Relaxed surfaces of Ti6BN3 (P21/m)

Miller indices refer to the conventional cell with roughly a = 9.0 Å, b = 3.0 Å, c = 9.3 Å, beta = 115.4°. A slab's termination, or an adsorbate's site, needn't be the most stable one. Unless it was free, the lattice is the bulk crystal's, which may come from another functional.

A (10-3) slab (6 B, 18 N and 36 Ti atoms), relaxed in r2SCAN:
60
Lattice="3.0043 0 0 0 24.5105 0 0 0 23.6298" pbc="T T F"
Ti 2.253 1.237 7.483
Ti 2.253 16.243 7.571
Ti 0.751 3.71 7.813
Ti 2.253 6.39 8.143
Ti 2.253 19.249 8.17
N 2.253 23.924 8.17
N 0.751 20.632 8.341
B 0.751 17.447 8.559
N 0.751 1.887 8.712
Ti 2.253 21.986 8.656
B 2.253 13.781 8.837
N 2.253 4.458 8.962
N 2.253 10.636 8.974
Ti 0.751 9.267 9.109
Ti 0.751 12.129 9.145
N 0.751 7.074 9.29
Ti 0.751 24.437 9.395
Ti 0.751 15.27 9.564
Ti 2.253 2.519 10.111
Ti 0.751 5.16 10.224
Ti 2.253 17.56 10.305
Ti 0.751 20.065 10.635
Ti 2.253 7.527 10.714
N 2.253 15.611 11.045
Ti 2.253 10.666 11.121
N 0.751 12.103 11.292
Ti 2.253 13.507 11.369
Ti 2.253 22.606 11.374
B 0.751 8.934 11.611
N 0.751 18.173 11.621
B 2.253 5.357 12.019
N 2.253 20.628 12.008
Ti 0.751 0.784 12.261
N 2.253 2.188 12.338
Ti 0.751 16.196 12.256
Ti 0.751 3.625 12.508
N 0.751 23.19 12.584
Ti 0.751 6.764 12.916
Ti 2.253 18.737 12.995
Ti 0.751 21.241 13.325
Ti 2.253 9.131 13.406
Ti 0.751 11.772 13.519
Ti 2.253 23.532 14.066
Ti 2.253 14.365 14.235
N 2.253 7.217 14.339
Ti 2.253 2.162 14.485
Ti 2.253 5.024 14.52
N 0.751 3.655 14.656
N 0.751 9.833 14.668
B 0.751 0.51 14.793
N 2.253 12.404 14.918
Ti 0.751 16.816 14.974
B 2.253 21.354 15.071
N 2.253 18.17 15.289
Ti 0.751 7.901 15.487
N 0.751 14.878 15.459
Ti 0.751 19.553 15.46
Ti 2.253 10.581 15.817
Ti 0.751 13.054 16.147
Ti 0.751 22.558 16.059

A (10-3) slab with Cl added as an adsorbate (12 B, 1 Cl, 36 N and 72 Ti atoms), relaxed in r2SCAN with the first 60 atoms held:
121
Lattice="6.0087 0 0 0 24.5105 0 0 0 23.6298" pbc="T T F"
Ti 2.253 1.237 6.233
Ti 5.258 1.237 6.233
Ti 2.253 16.243 6.321
Ti 5.258 16.243 6.321
Ti 0.751 3.71 6.563
Ti 3.755 3.71 6.563
Ti 2.253 6.39 6.893
Ti 5.258 6.39 6.893
Ti 2.253 19.249 6.92
Ti 5.258 19.249 6.92
N 2.253 23.924 6.92
N 5.258 23.924 6.92
N 0.751 20.632 7.091
N 3.755 20.632 7.091
B 0.751 17.447 7.309
B 3.755 17.447 7.309
Ti 2.253 21.986 7.406
Ti 5.258 21.986 7.406
N 0.751 1.887 7.462
N 3.755 1.887 7.462
B 2.253 13.781 7.587
B 5.258 13.781 7.587
N 2.253 4.458 7.712
N 5.258 4.458 7.712
N 2.253 10.636 7.724
N 5.258 10.636 7.724
Ti 0.751 9.267 7.859
Ti 3.755 9.267 7.859
Ti 0.751 12.129 7.895
Ti 3.755 12.129 7.895
N 0.751 7.074 8.04
N 3.755 7.074 8.04
Ti 0.751 24.437 8.145
Ti 3.755 24.437 8.145
Ti 0.751 15.27 8.314
Ti 3.755 15.27 8.314
Ti 2.253 2.519 8.861
Ti 5.258 2.519 8.861
Ti 0.751 5.16 8.974
Ti 3.755 5.16 8.974
Ti 2.253 17.56 9.055
Ti 5.258 17.56 9.055
Ti 0.751 20.065 9.385
Ti 3.755 20.065 9.385
Ti 2.253 7.527 9.464
Ti 5.258 7.527 9.464
N 2.253 15.611 9.795
N 5.258 15.611 9.795
Ti 2.253 10.666 9.871
Ti 5.258 10.666 9.871
N 0.751 12.103 10.042
N 3.755 12.103 10.042
Ti 2.253 13.507 10.119
Ti 5.258 13.507 10.119
Ti 2.253 22.606 10.124
Ti 5.258 22.606 10.124
B 0.751 8.934 10.361
B 3.755 8.934 10.361
N 0.751 18.173 10.371
N 3.755 18.173 10.371
B 5.258 5.35 10.756
B 2.253 5.354 10.769
N 2.253 20.628 10.758
N 5.258 20.629 10.758
Ti 0.751 0.783 11.011
Ti 3.755 0.783 11.011
Ti 0.751 16.197 11.005
Ti 3.756 16.196 11.005
N 2.253 2.187 11.088
N 5.258 2.188 11.09
Ti 0.752 3.626 11.26
Ti 3.755 3.626 11.26
N 0.751 23.19 11.334
N 3.755 23.19 11.334
Ti 0.749 6.761 11.665
Ti 3.757 6.761 11.665
Ti 2.253 18.738 11.745
Ti 5.258 18.739 11.745
Ti 0.751 21.242 12.074
Ti 3.755 21.242 12.074
Ti 2.253 9.128 12.17
Ti 5.258 9.135 12.155
Ti 0.755 11.775 12.256
Ti 3.751 11.775 12.256
Ti 2.253 23.531 12.816
Ti 5.258 23.531 12.815
N 5.258 7.208 13.042
Ti 2.253 14.361 12.986
Ti 5.257 14.366 12.986
N 2.253 7.211 13.097
Ti 2.253 2.155 13.233
Ti 5.258 2.155 13.234
Ti 2.253 5.014 13.256
Ti 5.258 5.022 13.289
N 0.748 3.648 13.407
N 3.758 3.648 13.407
N 0.755 9.82 13.438
N 3.751 9.82 13.437
B 0.751 0.507 13.54
B 3.756 0.507 13.539
N 2.253 12.422 13.655
N 5.257 12.405 13.656
Ti 0.75 16.817 13.722
Ti 3.756 16.817 13.722
B 2.253 21.354 13.821
B 5.258 21.352 13.819
N 2.253 18.168 14.042
N 5.258 18.169 14.041
Ti 0.722 7.866 14.231
Ti 3.785 7.866 14.231
N 0.75 14.879 14.209
N 3.756 14.879 14.209
Ti 0.751 19.553 14.211
Ti 3.755 19.553 14.211
Ti 2.253 10.622 14.58
Ti 5.257 10.604 14.561
Ti 0.75 22.555 14.809
Ti 3.757 22.555 14.809
Ti 0.75 13.048 14.894
Ti 3.756 13.047 14.894
Cl 2.253 8.546 16.103

A (10-3) slab with Cl added as an adsorbate (12 B, 1 Cl, 36 N and 72 Ti atoms), relaxed in r2SCAN with the first 60 atoms held:
121
Lattice="6.0087 0 0 0 24.5105 0 0 0 23.6298" pbc="T T F"
Ti 2.253 1.237 6.233
Ti 5.258 1.237 6.233
Ti 2.253 16.243 6.321
Ti 5.258 16.243 6.321
Ti 0.751 3.71 6.563
Ti 3.755 3.71 6.563
Ti 2.253 6.39 6.893
Ti 5.258 6.39 6.893
Ti 2.253 19.249 6.92
Ti 5.258 19.249 6.92
N 2.253 23.924 6.92
N 5.258 23.924 6.92
N 0.751 20.632 7.091
N 3.755 20.632 7.091
B 0.751 17.447 7.309
B 3.755 17.447 7.309
Ti 2.253 21.986 7.406
Ti 5.258 21.986 7.406
N 0.751 1.887 7.462
N 3.755 1.887 7.462
B 2.253 13.781 7.587
B 5.258 13.781 7.587
N 2.253 4.458 7.712
N 5.258 4.458 7.712
N 2.253 10.636 7.724
N 5.258 10.636 7.724
Ti 0.751 9.267 7.859
Ti 3.755 9.267 7.859
Ti 0.751 12.129 7.895
Ti 3.755 12.129 7.895
N 0.751 7.074 8.04
N 3.755 7.074 8.04
Ti 0.751 24.437 8.145
Ti 3.755 24.437 8.145
Ti 0.751 15.27 8.314
Ti 3.755 15.27 8.314
Ti 2.253 2.519 8.861
Ti 5.258 2.519 8.861
Ti 0.751 5.16 8.974
Ti 3.755 5.16 8.974
Ti 2.253 17.56 9.055
Ti 5.258 17.56 9.055
Ti 0.751 20.065 9.385
Ti 3.755 20.065 9.385
Ti 2.253 7.527 9.464
Ti 5.258 7.527 9.464
N 2.253 15.611 9.795
N 5.258 15.611 9.795
Ti 2.253 10.666 9.871
Ti 5.258 10.666 9.871
N 0.751 12.103 10.042
N 3.755 12.103 10.042
Ti 2.253 13.507 10.119
Ti 5.258 13.507 10.119
Ti 2.253 22.606 10.124
Ti 5.258 22.606 10.124
B 0.751 8.934 10.361
B 3.755 8.934 10.361
N 0.751 18.173 10.371
N 3.755 18.173 10.371
B 2.253 5.359 10.769
B 5.258 5.36 10.767
N 2.253 20.629 10.768
N 5.258 20.626 10.768
Ti 0.749 0.786 11.009
Ti 3.758 0.786 11.009
Ti 0.751 16.196 11.005
Ti 3.755 16.196 11.005
N 2.253 2.193 11.083
N 5.258 2.194 11.088
Ti 0.752 3.627 11.258
Ti 3.755 3.627 11.258
N 0.747 23.193 11.331
N 3.759 23.193 11.331
Ti 0.751 6.764 11.668
Ti 3.756 6.764 11.668
Ti 2.253 18.738 11.745
Ti 5.258 18.732 11.742
Ti 0.744 21.249 12.092
Ti 3.762 21.248 12.093
Ti 2.253 9.131 12.157
Ti 5.258 9.132 12.157
Ti 0.751 11.774 12.271
Ti 3.755 11.774 12.271
Ti 2.254 23.537 12.784
Ti 5.257 23.549 12.805
Ti 2.253 14.37 12.989
Ti 5.257 14.37 12.99
N 2.253 7.217 13.091
N 5.258 7.217 13.091
Ti 2.253 2.161 13.226
Ti 5.258 2.154 13.234
Ti 2.253 5.021 13.271
Ti 5.258 5.019 13.27
N 0.751 3.648 13.405
N 3.756 3.649 13.405
N 0.751 9.835 13.419
N 3.755 9.835 13.419
B 0.758 0.501 13.531
B 3.749 0.502 13.531
N 2.253 12.407 13.67
N 5.258 12.407 13.67
Ti 0.751 16.824 13.726
Ti 3.755 16.824 13.726
B 2.253 21.381 13.814
B 5.258 21.416 13.898
N 2.253 18.187 14.033
N 5.258 18.187 14.03
Ti 0.751 7.902 14.239
Ti 3.756 7.902 14.239
N 0.751 14.885 14.212
N 3.755 14.885 14.212
Ti 0.747 19.572 14.187
Ti 3.76 19.572 14.187
Ti 2.253 10.585 14.567
Ti 5.258 10.585 14.567
Ti 0.751 13.059 14.898
Ti 3.755 13.059 14.898
Ti 0.817 22.633 14.875
Ti 3.69 22.633 14.875
Cl 2.253 23.096 16.801

A (10-3) slab with Cl added as an adsorbate (12 B, 1 Cl, 36 N and 72 Ti atoms), relaxed in r2SCAN with the first 60 atoms held:
121
Lattice="6.0087 0 0 0 24.5105 0 0 0 23.6298" pbc="T T F"
Ti 2.253 1.237 6.233
Ti 5.258 1.237 6.233
Ti 2.253 16.243 6.321
Ti 5.258 16.243 6.321
Ti 0.751 3.71 6.563
Ti 3.755 3.71 6.563
Ti 2.253 6.39 6.893
Ti 5.258 6.39 6.893
Ti 2.253 19.249 6.92
Ti 5.258 19.249 6.92
N 2.253 23.924 6.92
N 5.258 23.924 6.92
N 0.751 20.632 7.091
N 3.755 20.632 7.091
B 0.751 17.447 7.309
B 3.755 17.447 7.309
Ti 2.253 21.986 7.406
Ti 5.258 21.986 7.406
N 0.751 1.887 7.462
N 3.755 1.887 7.462
B 2.253 13.781 7.587
B 5.258 13.781 7.587
N 2.253 4.458 7.712
N 5.258 4.458 7.712
N 2.253 10.636 7.724
N 5.258 10.636 7.724
Ti 0.751 9.267 7.859
Ti 3.755 9.267 7.859
Ti 0.751 12.129 7.895
Ti 3.755 12.129 7.895
N 0.751 7.074 8.04
N 3.755 7.074 8.04
Ti 0.751 24.437 8.145
Ti 3.755 24.437 8.145
Ti 0.751 15.27 8.314
Ti 3.755 15.27 8.314
Ti 2.253 2.519 8.861
Ti 5.258 2.519 8.861
Ti 0.751 5.16 8.974
Ti 3.755 5.16 8.974
Ti 2.253 17.56 9.055
Ti 5.258 17.56 9.055
Ti 0.751 20.065 9.385
Ti 3.755 20.065 9.385
Ti 2.253 7.527 9.464
Ti 5.258 7.527 9.464
N 2.253 15.611 9.795
N 5.258 15.611 9.795
Ti 2.253 10.666 9.871
Ti 5.258 10.666 9.871
N 0.751 12.103 10.042
N 3.755 12.103 10.042
Ti 2.253 13.507 10.119
Ti 5.258 13.507 10.119
Ti 2.253 22.606 10.124
Ti 5.258 22.606 10.124
B 0.751 8.934 10.361
B 3.755 8.934 10.361
N 0.751 18.173 10.371
N 3.755 18.173 10.371
B 2.253 5.359 10.77
B 5.258 5.359 10.77
N 2.253 20.629 10.758
N 5.258 20.628 10.758
Ti 0.751 0.784 11.013
Ti 3.755 0.784 11.013
Ti 0.752 16.196 11.005
Ti 3.755 16.196 11.005
N 2.253 2.19 11.089
N 5.258 2.19 11.088
Ti 0.751 3.627 11.259
Ti 3.756 3.627 11.259
N 0.751 23.191 11.334
N 3.755 23.191 11.334
Ti 0.752 6.767 11.669
Ti 3.755 6.767 11.669
Ti 2.253 18.738 11.745
Ti 5.258 18.737 11.746
Ti 5.258 9.13 12.144
Ti 0.751 21.243 12.074
Ti 3.756 21.243 12.074
Ti 2.253 9.132 12.162
Ti 0.754 11.77 12.264
Ti 3.753 11.77 12.264
Ti 2.253 23.533 12.816
Ti 5.258 23.532 12.816
Ti 2.253 14.363 12.993
Ti 5.258 14.368 12.986
N 2.253 7.221 13.094
N 5.258 7.218 13.092
Ti 2.253 2.161 13.234
Ti 5.258 2.162 13.234
Ti 2.253 5.025 13.271
Ti 5.258 5.025 13.273
N 0.751 3.655 13.406
N 3.755 3.655 13.406
N 0.754 9.844 13.411
N 3.753 9.844 13.411
B 0.751 0.51 13.54
B 3.756 0.51 13.54
N 5.258 12.398 13.636
N 2.253 12.404 13.699
Ti 0.751 16.812 13.726
Ti 3.755 16.812 13.726
B 2.253 21.353 13.821
B 5.258 21.353 13.819
N 2.253 18.167 14.041
N 5.258 18.166 14.039
Ti 0.747 7.908 14.241
Ti 3.759 7.908 14.241
N 0.746 14.873 14.207
N 3.761 14.873 14.207
Ti 0.751 19.551 14.209
Ti 3.755 19.551 14.209
Ti 5.258 10.574 14.531
Ti 2.253 10.572 14.607
Ti 0.75 22.555 14.808
Ti 3.756 22.555 14.808
Ti 0.724 13.044 14.913
Ti 3.782 13.044 14.913
Cl 2.253 12.298 16.703

A (10-3) slab with Cl added as an adsorbate (12 B, 1 Cl, 36 N and 72 Ti atoms), relaxed in r2SCAN with the first 60 atoms held:
121
Lattice="6.0087 0 0 0 24.5105 0 0 0 23.6298" pbc="T T F"
Ti 2.253 1.237 6.233
Ti 5.258 1.237 6.233
Ti 2.253 16.243 6.321
Ti 5.258 16.243 6.321
Ti 0.751 3.71 6.563
Ti 3.755 3.71 6.563
Ti 2.253 6.39 6.893
Ti 5.258 6.39 6.893
Ti 2.253 19.249 6.92
Ti 5.258 19.249 6.92
N 2.253 23.924 6.92
N 5.258 23.924 6.92
N 0.751 20.632 7.091
N 3.755 20.632 7.091
B 0.751 17.447 7.309
B 3.755 17.447 7.309
Ti 2.253 21.986 7.406
Ti 5.258 21.986 7.406
N 0.751 1.887 7.462
N 3.755 1.887 7.462
B 2.253 13.781 7.587
B 5.258 13.781 7.587
N 2.253 4.458 7.712
N 5.258 4.458 7.712
N 2.253 10.636 7.724
N 5.258 10.636 7.724
Ti 0.751 9.267 7.859
Ti 3.755 9.267 7.859
Ti 0.751 12.129 7.895
Ti 3.755 12.129 7.895
N 0.751 7.074 8.04
N 3.755 7.074 8.04
Ti 0.751 24.437 8.145
Ti 3.755 24.437 8.145
Ti 0.751 15.27 8.314
Ti 3.755 15.27 8.314
Ti 2.253 2.519 8.861
Ti 5.258 2.519 8.861
Ti 0.751 5.16 8.974
Ti 3.755 5.16 8.974
Ti 2.253 17.56 9.055
Ti 5.258 17.56 9.055
Ti 0.751 20.065 9.385
Ti 3.755 20.065 9.385
Ti 2.253 7.527 9.464
Ti 5.258 7.527 9.464
N 2.253 15.611 9.795
N 5.258 15.611 9.795
Ti 2.253 10.666 9.871
Ti 5.258 10.666 9.871
N 0.751 12.103 10.042
N 3.755 12.103 10.042
Ti 2.253 13.507 10.119
Ti 5.258 13.507 10.119
Ti 2.253 22.606 10.124
Ti 5.258 22.606 10.124
B 0.751 8.934 10.361
B 3.755 8.934 10.361
N 0.751 18.173 10.371
N 3.755 18.173 10.371
B 2.253 5.358 10.769
B 5.258 5.358 10.769
N 2.256 20.627 10.768
N 5.255 20.627 10.768
Ti 0.751 0.781 11.008
Ti 3.755 0.789 11.004
Ti 0.751 16.196 11.006
Ti 3.755 16.195 11.005
N 2.253 2.192 11.086
N 5.258 2.192 11.086
Ti 0.751 3.625 11.257
Ti 3.755 3.627 11.259
N 0.751 23.195 11.341
N 3.755 23.194 11.323
Ti 0.751 6.763 11.668
Ti 3.755 6.763 11.668
Ti 2.254 18.735 11.745
Ti 5.257 18.735 11.745
Ti 0.751 21.247 12.086
Ti 3.755 21.248 12.095
Ti 2.253 9.131 12.156
Ti 5.258 9.131 12.156
Ti 0.751 11.773 12.271
Ti 3.755 11.774 12.27
Ti 2.261 23.541 12.798
Ti 5.25 23.541 12.798
Ti 2.254 14.37 12.99
Ti 5.257 14.37 12.99
N 2.253 7.215 13.092
N 5.258 7.215 13.092
Ti 2.251 2.156 13.23
Ti 5.26 2.156 13.23
Ti 2.254 5.019 13.27
Ti 5.257 5.019 13.27
N 0.751 3.649 13.406
N 3.755 3.645 13.403
N 0.751 9.834 13.419
N 3.755 9.835 13.419
B 3.755 0.51 13.507
B 0.751 0.49 13.551
N 2.253 12.407 13.67
N 5.258 12.407 13.67
Ti 0.751 16.826 13.727
Ti 3.755 16.823 13.725
B 2.24 21.394 13.857
B 5.271 21.394 13.857
N 2.252 18.186 14.033
N 5.259 18.186 14.033
Ti 0.751 7.902 14.238
Ti 3.755 7.902 14.238
N 0.751 14.886 14.211
N 3.755 14.885 14.213
Ti 0.751 19.575 14.196
Ti 3.755 19.566 14.186
Ti 2.253 10.585 14.567
Ti 5.258 10.585 14.567
Ti 3.755 22.555 14.826
Ti 0.751 13.059 14.898
Ti 3.755 13.059 14.899
Ti 0.751 22.698 14.907
Cl 0.751 23.077 17.137

A (10-3) slab with OH added as an adsorbate (12 B, 1 H, 36 N, 1 O and 72 Ti atoms), relaxed in r2SCAN with the first 60 atoms held:
122
Lattice="6.0087 0 0 0 24.5105 0 0 0 23.6298" pbc="T T F"
Ti 2.253 1.237 6.233
Ti 5.258 1.237 6.233
Ti 2.253 16.243 6.321
Ti 5.258 16.243 6.321
Ti 0.751 3.71 6.563
Ti 3.755 3.71 6.563
Ti 2.253 6.39 6.893
Ti 5.258 6.39 6.893
Ti 2.253 19.249 6.92
Ti 5.258 19.249 6.92
N 2.253 23.924 6.92
N 5.258 23.924 6.92
N 0.751 20.632 7.091
N 3.755 20.632 7.091
B 0.751 17.447 7.309
B 3.755 17.447 7.309
Ti 2.253 21.986 7.406
Ti 5.258 21.986 7.406
N 0.751 1.887 7.462
N 3.755 1.887 7.462
B 2.253 13.781 7.587
B 5.258 13.781 7.587
N 2.253 4.458 7.712
N 5.258 4.458 7.712
N 2.253 10.636 7.724
N 5.258 10.636 7.724
Ti 0.751 9.267 7.859
Ti 3.755 9.267 7.859
Ti 0.751 12.129 7.895
Ti 3.755 12.129 7.895
N 0.751 7.074 8.04
N 3.755 7.074 8.04
Ti 0.751 24.437 8.145
Ti 3.755 24.437 8.145
Ti 0.751 15.27 8.314
Ti 3.755 15.27 8.314
Ti 2.253 2.519 8.861
Ti 5.258 2.519 8.861
Ti 0.751 5.16 8.974
Ti 3.755 5.16 8.974
Ti 2.253 17.56 9.055
Ti 5.258 17.56 9.055
Ti 0.751 20.065 9.385
Ti 3.755 20.065 9.385
Ti 2.253 7.527 9.464
Ti 5.258 7.527 9.464
N 2.253 15.611 9.795
N 5.258 15.611 9.795
Ti 2.253 10.666 9.871
Ti 5.258 10.666 9.871
N 0.751 12.103 10.042
N 3.755 12.103 10.042
Ti 2.253 13.507 10.119
Ti 5.258 13.507 10.119
Ti 2.253 22.606 10.124
Ti 5.258 22.606 10.124
B 0.751 8.934 10.361
B 3.755 8.934 10.361
N 0.751 18.173 10.371
N 3.755 18.173 10.371
B 2.253 5.352 10.76
B 5.257 5.361 10.767
N 2.253 20.628 10.758
N 5.258 20.628 10.758
Ti 0.751 0.785 11.013
Ti 3.755 0.785 11.013
Ti 0.752 16.196 11.006
Ti 3.755 16.196 11.006
N 2.253 2.191 11.093
N 5.258 2.191 11.09
Ti 0.75 3.629 11.265
Ti 3.756 3.629 11.265
N 0.751 23.191 11.334
N 3.755 23.191 11.334
Ti 0.754 6.767 11.672
Ti 3.752 6.767 11.672
Ti 2.253 18.738 11.745
Ti 5.258 18.738 11.745
Ti 2.253 9.128 12.15
Ti 0.751 21.243 12.074
Ti 3.755 21.242 12.074
Ti 5.258 9.134 12.154
Ti 0.741 11.774 12.256
Ti 3.766 11.774 12.256
Ti 2.253 23.531 12.816
Ti 5.257 23.532 12.817
Ti 2.253 14.368 12.99
Ti 5.257 14.36 12.992
N 2.253 7.213 13.063
N 5.258 7.218 13.081
Ti 2.253 2.161 13.237
Ti 5.257 2.157 13.236
Ti 2.253 5.033 13.297
Ti 5.258 5.018 13.265
N 0.753 3.653 13.412
N 3.754 3.653 13.412
N 0.752 9.828 13.415
N 3.755 9.828 13.415
B 0.752 0.51 13.542
B 3.755 0.51 13.541
N 2.253 12.408 13.65
N 5.258 12.407 13.666
Ti 0.751 16.812 13.726
Ti 3.755 16.812 13.726
B 2.253 21.352 13.819
B 5.258 21.351 13.819
N 2.253 18.165 14.041
N 5.258 18.166 14.043
Ti 0.754 7.898 14.245
Ti 3.752 7.898 14.245
N 0.751 14.871 14.215
N 3.755 14.871 14.215
Ti 0.751 19.55 14.21
Ti 3.755 19.55 14.21
Ti 2.253 10.61 14.54
Ti 5.258 10.564 14.593
Ti 0.751 22.552 14.809
Ti 3.755 22.552 14.809
Ti 0.751 13.033 14.891
Ti 3.756 13.033 14.891
O 5.258 8.627 15.594
H 5.258 8.569 16.552

A (10-3) slab with OH added as an adsorbate (12 B, 1 H, 36 N, 1 O and 72 Ti atoms), relaxed in r2SCAN with the first 60 atoms held:
122
Lattice="6.0087 0 0 0 24.5105 0 0 0 23.6298" pbc="T T F"
Ti 2.253 1.237 6.233
Ti 5.258 1.237 6.233
Ti 2.253 16.243 6.321
Ti 5.258 16.243 6.321
Ti 0.751 3.71 6.563
Ti 3.755 3.71 6.563
Ti 2.253 6.39 6.893
Ti 5.258 6.39 6.893
Ti 2.253 19.249 6.92
Ti 5.258 19.249 6.92
N 2.253 23.924 6.92
N 5.258 23.924 6.92
N 0.751 20.632 7.091
N 3.755 20.632 7.091
B 0.751 17.447 7.309
B 3.755 17.447 7.309
Ti 2.253 21.986 7.406
Ti 5.258 21.986 7.406
N 0.751 1.887 7.462
N 3.755 1.887 7.462
B 2.253 13.781 7.587
B 5.258 13.781 7.587
N 2.253 4.458 7.712
N 5.258 4.458 7.712
N 2.253 10.636 7.724
N 5.258 10.636 7.724
Ti 0.751 9.267 7.859
Ti 3.755 9.267 7.859
Ti 0.751 12.129 7.895
Ti 3.755 12.129 7.895
N 0.751 7.074 8.04
N 3.755 7.074 8.04
Ti 0.751 24.437 8.145
Ti 3.755 24.437 8.145
Ti 0.751 15.27 8.314
Ti 3.755 15.27 8.314
Ti 2.253 2.519 8.861
Ti 5.258 2.519 8.861
Ti 0.751 5.16 8.974
Ti 3.755 5.16 8.974
Ti 2.253 17.56 9.055
Ti 5.258 17.56 9.055
Ti 0.751 20.065 9.385
Ti 3.755 20.065 9.385
Ti 2.253 7.527 9.464
Ti 5.258 7.527 9.464
N 2.253 15.611 9.795
N 5.258 15.611 9.795
Ti 2.253 10.666 9.871
Ti 5.258 10.666 9.871
N 0.751 12.103 10.042
N 3.755 12.103 10.042
Ti 2.253 13.507 10.119
Ti 5.258 13.507 10.119
Ti 2.253 22.606 10.124
Ti 5.258 22.606 10.124
B 0.751 8.934 10.361
B 3.755 8.934 10.361
N 0.751 18.173 10.371
N 3.755 18.173 10.371
B 2.253 5.359 10.77
B 5.258 5.36 10.771
N 2.253 20.628 10.758
N 5.258 20.628 10.758
Ti 0.751 0.784 11.013
Ti 3.755 0.784 11.013
Ti 0.751 16.195 11.006
Ti 3.756 16.195 11.006
N 2.253 2.191 11.089
N 5.258 2.191 11.089
Ti 0.751 3.628 11.26
Ti 3.755 3.628 11.26
N 0.751 23.19 11.335
N 3.755 23.19 11.335
Ti 0.751 6.768 11.671
Ti 3.756 6.769 11.671
Ti 2.253 18.736 11.747
Ti 5.258 18.737 11.746
Ti 2.253 9.131 12.142
Ti 0.751 21.241 12.074
Ti 3.755 21.241 12.074
Ti 5.258 9.139 12.169
Ti 0.754 11.768 12.249
Ti 3.753 11.767 12.249
Ti 2.253 23.531 12.817
Ti 5.258 23.532 12.817
Ti 2.253 14.363 13
Ti 5.258 14.373 12.987
N 2.253 7.222 13.094
N 5.258 7.225 13.096
Ti 2.253 2.163 13.234
Ti 5.258 2.162 13.234
Ti 2.253 5.027 13.274
Ti 5.258 5.026 13.272
N 0.751 3.657 13.408
N 3.756 3.657 13.408
N 0.748 9.844 13.41
N 3.759 9.844 13.41
B 0.751 0.511 13.54
B 3.755 0.511 13.54
N 2.253 12.394 13.632
N 5.258 12.409 13.632
Ti 0.752 16.807 13.732
Ti 3.755 16.807 13.732
B 2.253 21.349 13.818
B 5.258 21.35 13.819
N 2.253 18.162 14.043
N 5.258 18.163 14.044
Ti 0.755 7.916 14.241
Ti 3.752 7.916 14.241
N 0.755 14.863 14.216
N 3.752 14.864 14.215
Ti 0.751 19.547 14.211
Ti 3.755 19.547 14.211
Ti 2.253 10.581 14.521
Ti 5.257 10.614 14.622
Ti 0.752 22.549 14.809
Ti 3.755 22.549 14.809
Ti 0.755 13.018 14.905
Ti 3.751 13.018 14.905
O 5.258 12.272 16.166
H 5.258 12.058 17.102
